Relaxed crystal structures

Nb6SiB3 (Amm2), relaxed in PBE:
{"group": "Amm2", "cell": {"a": 3.349, "b": 8.984, "c": 9.017}, "sites": [["Nb", "4d", 0, 0.2551, 0.253], ["Nb", "4e", 0.5, 0.187, 0.9959], ["Nb", "2b", 0.5, 0, 0.3386], ["Nb", "2b", 0.5, 0, 0.6794], ["Si", "2a", 0, 0, 0.115], ["B", "2a", 0, 0, 0.8808], ["B", "4d", 0, 0.3946, 0.0042]]}

Nb4SiB4 (Immm), relaxed in PBE:
{"group": "Immm", "cell": {"a": 3.332, "b": 19.826, "c": 3.157}, "sites": [["Si", "2a", 0, 0, 0], ["Nb", "4g", 0, 0.4253, 0], ["Nb", "4h", 0, 0.2968, 0.5], ["B", "4g", 0, 0.117, 0], ["B", "4h", 0, 0.165, 0.5]]}

Nb5SiB3 (I4/mcm), relaxed in PBE:
{"group": "I4/mcm", "cell": {"a": 6.324, "c": 12.19}, "sites": [["Nb", "4c", 0, 0, 0], ["Nb", "16l", 0.1768, 0.6768, 0.13], ["Si", "4a", 0, 0, 0.25], ["B", "8h", 0.3939, 0.8939, 0], ["B", "4b", 0, 0.5, 0.25]]}

Nb5SiB4 (Pmmn), relaxed in PBE:
{"group": "Pmmn", "origin": 2, "cell": {"a": 3.3, "b": 3.185, "c": 23.441}, "sites": [["Si", "2a", 0.25, 0.25, 0.0293], ["Nb", "2a", 0.25, 0.25, 0.9116], ["Nb", "2a", 0.25, 0.25, 0.1651], ["B", "2a", 0.25, 0.25, 0.8018], ["B", "2b", 0.25, 0.75, 0.7588], ["Nb", "2b", 0.25, 0.75, 0.2741], ["Nb", "2b", 0.25, 0.75, 0.6478], ["B", "2b", 0.25, 0.75, 0.3849], ["B", "2a", 0.25, 0.25, 0.4282], ["Nb", "2a", 0.25, 0.25, 0.5391]]}

Nb6SiB2 (P-62m), relaxed in PBE:
{"group": "P-62m", "cell": {"a": 6.715, "c": 3.453}, "sites": [["Nb", "3g", 0.5844, 0, 0.5], ["Nb", "3f", 0.2735, 0, 0], ["B", "2c", "1/3", "2/3", 0], ["Si", "1b", 0, 0, 0.5]]}

Nb6Si2B (P-62m), relaxed in PBE:
{"group": "P-62m", "cell": {"a": 6.951, "c": 3.376}, "sites": [["Nb", "3g", 0.6123, 0, 0.5], ["Nb", "3f", 0.2444, 0, 0], ["Si", "2c", "1/3", "2/3", 0], ["B", "1b", 0, 0, 0.5]]}
